Relaxed structures: Pm-3m LuMg(100) on P63/mmc Ru(10-11)

3 cells of LuMg(100) on 3 of Ru(10-11), with [011] along [2-1-1-3]; the film is strained by +0.4% and −5.0% in the plane and +2.8% along its normal. The learned potential PET-MAD placed the film on the substrate, for up to three pairs of terminations. DFT then relaxed up to 6 Å on each side of the interface, with the rest of the substrate held and the rest of the film rigid, and the same atoms of each slab alone.

The interface (12 Lu, 12 Mg and 36 Ru atoms), relaxed in r2SCAN+rVV10:
60
Lattice="1.3496 4.8653 0 -8.0975 0 0 0 0 40.32" pbc="T T F"
Ru -5.4 4.692 7.242
Ru -2.7 4.692 7.242
Ru -0.001 4.692 7.242
Ru -6.748 2.472 7.526
Ru -4.049 2.472 7.526
Ru -1.35 2.472 7.526
Ru -5.4 0.918 9.198
Ru -2.701 0.918 9.198
Ru -0.002 0.918 9.198
Ru -5.399 3.544 9.502
Ru -2.7 3.544 9.502
Ru 0 3.544 9.502
Ru -6.749 2.057 11.252
Ru -4.049 2.057 11.252
Ru -1.35 2.057 11.252
Ru -6.748 4.677 11.588
Ru -4.049 4.677 11.588
Ru -1.35 4.677 11.588
Ru -5.401 3.182 13.29
Ru -2.697 3.19 13.29
Ru 0.003 3.179 13.296
Ru -6.755 0.927 13.635
Ru -4.049 0.925 13.614
Ru -1.349 0.923 13.629
Ru -4.057 4.34 15.334
Ru -1.355 4.306 15.329
Ru -6.739 4.314 15.352
Ru -2.709 2.05 15.648
Ru 0.013 2.024 15.706
Ru -5.421 2.079 15.719
Ru -1.391 0.49 17.347
Ru -6.722 0.515 17.441
Ru -4.05 0.603 17.362
Ru -1.375 3.087 17.635
Ru -3.977 3.209 17.631
Ru -6.805 3.174 17.745
Lu -0.18 1.105 19.601
Lu -5.185 2.4 19.732
Lu -1.983 4.345 19.776
Mg 0.508 3.445 21.745
Mg -5.877 0.084 21.799
Mg -2.635 1.839 21.815
Lu -0.191 0.992 23.689
Lu -5.149 2.561 23.686
Lu -1.991 4.239 23.68
Mg -5.82 0.164 25.588
Mg -2.67 1.786 25.588
Mg 0.479 3.407 25.588
Lu -0.196 0.975 27.494
Lu -5.145 2.596 27.494
Lu -1.996 4.218 27.494
Mg -5.816 0.163 29.355
Mg -2.667 1.784 29.355
Mg 0.482 3.406 29.355
Lu -0.192 0.974 31.253
Lu -5.14 2.595 31.253
Lu -1.991 4.217 31.253
Mg -5.815 0.163 33.214
Mg -2.666 1.785 33.214
Mg 0.483 3.406 33.214

The strained slab of Pm-3m LuMg(100) alone (12 Lu and 12 Mg atoms), relaxed in r2SCAN+rVV10:
24
Lattice="1.3496 4.8653 0 -8.0975 0 0 0 0 26.88" pbc="T T F"
Lu -0.204 0.916 6.792
Lu -5.153 2.538 6.792
Lu -2.004 4.159 6.792
Mg -5.828 0.104 8.642
Mg -2.679 1.726 8.642
Mg 0.47 3.348 8.642
Lu -0.205 0.915 10.517
Lu -5.154 2.537 10.517
Lu -2.005 4.159 10.517
Mg -5.83 0.105 12.439
Mg -2.681 1.727 12.439
Mg 0.468 3.348 12.439
Lu -0.207 0.916 14.345
Lu -5.155 2.538 14.345
Lu -2.006 4.159 14.345
Mg -5.826 0.104 16.206
Mg -2.677 1.725 16.206
Mg 0.472 3.347 16.206
Lu -0.202 0.915 18.105
Lu -5.151 2.536 18.105
Lu -2.002 4.158 18.105
Mg -5.826 0.104 20.065
Mg -2.677 1.726 20.065
Mg 0.472 3.347 20.065

The interface (12 Lu, 12 Mg and 36 Ru atoms), relaxed in r2SCAN+rVV10:
60
Lattice="1.3496 4.8653 0 -8.0975 0 0 0 0 38.4" pbc="T T F"
Ru -5.4 4.692 6.743
Ru -2.7 4.692 6.743
Ru -0.001 4.692 6.743
Ru -6.748 2.472 7.027
Ru -4.049 2.472 7.027
Ru -1.35 2.472 7.027
Ru -5.4 0.918 8.699
Ru -2.701 0.918 8.699
Ru -0.002 0.918 8.699
Ru -5.399 3.544 9.003
Ru -2.7 3.544 9.003
Ru 0 3.544 9.003
Ru -6.749 2.057 10.752
Ru -4.049 2.057 10.752
Ru -1.35 2.057 10.752
Ru -6.748 4.677 11.089
Ru -4.049 4.677 11.089
Ru -1.35 4.677 11.089
Ru -5.396 3.18 12.786
Ru -2.702 3.182 12.783
Ru 0.003 3.177 12.791
Ru -6.752 0.928 13.13
Ru -4.055 0.926 13.115
Ru -1.351 0.921 13.12
Ru -1.355 4.309 14.845
Ru -6.745 4.325 14.854
Ru -4.047 4.341 14.852
Ru -5.409 2.092 15.207
Ru -2.709 2.072 15.159
Ru 0.015 2.054 15.189
Ru -1.409 0.487 16.812
Ru -4.043 0.599 16.83
Ru -6.711 0.522 16.876
Ru -1.333 3.074 17.133
Ru -6.777 3.215 17.227
Ru -3.979 3.218 17.158
Mg -0.186 1.127 18.893
Mg -5.301 1.982 18.95
Mg -2.243 4.299 19.097
Lu 0.331 3.452 20.506
Lu -2.732 1.77 20.635
Lu -4.738 4.631 20.628
Mg -0.313 0.909 22.461
Mg -5.347 2.322 22.461
Mg -2.141 4.156 22.47
Lu -5.975 0.028 24.397
Lu -2.825 1.65 24.397
Lu 0.323 3.272 24.397
Mg -0.351 0.839 26.303
Mg -5.3 2.461 26.303
Mg -2.151 4.082 26.303
Lu -5.975 0.027 28.175
Lu -2.826 1.649 28.175
Lu 0.323 3.271 28.175
Mg -0.347 0.842 30.048
Mg -5.295 2.463 30.048
Mg -2.146 4.085 30.048
Lu -5.969 0.028 31.929
Lu -2.82 1.65 31.929
Lu 0.329 3.271 31.929

The strained slab of Pm-3m LuMg(100) alone (12 Lu and 12 Mg atoms), relaxed in r2SCAN+rVV10:
24
Lattice="1.3496 4.8653 0 -8.0975 0 0 0 0 26.88" pbc="T T F"
Mg -0.364 0.803 6.647
Mg -5.312 2.425 6.647
Mg -2.163 4.046 6.647
Lu -2.838 1.614 8.694
Lu 0.311 3.236 8.694
Lu -4.638 4.857 8.694
Mg -0.364 0.803 10.628
Mg -5.313 2.425 10.628
Mg -2.164 4.047 10.628
Lu -2.839 1.614 12.536
Lu 0.31 3.236 12.536
Lu -4.638 4.858 12.536
Mg -0.364 0.803 14.442
Mg -5.313 2.425 14.442
Mg -2.164 4.047 14.442
Lu -2.84 1.613 16.313
Lu 0.309 3.235 16.313
Lu -4.639 4.857 16.313
Mg -0.36 0.806 18.187
Mg -5.308 2.428 18.187
Mg -2.159 4.05 18.187
Lu -2.833 1.614 20.067
Lu 0.316 3.236 20.067
Lu -4.633 4.857 20.067
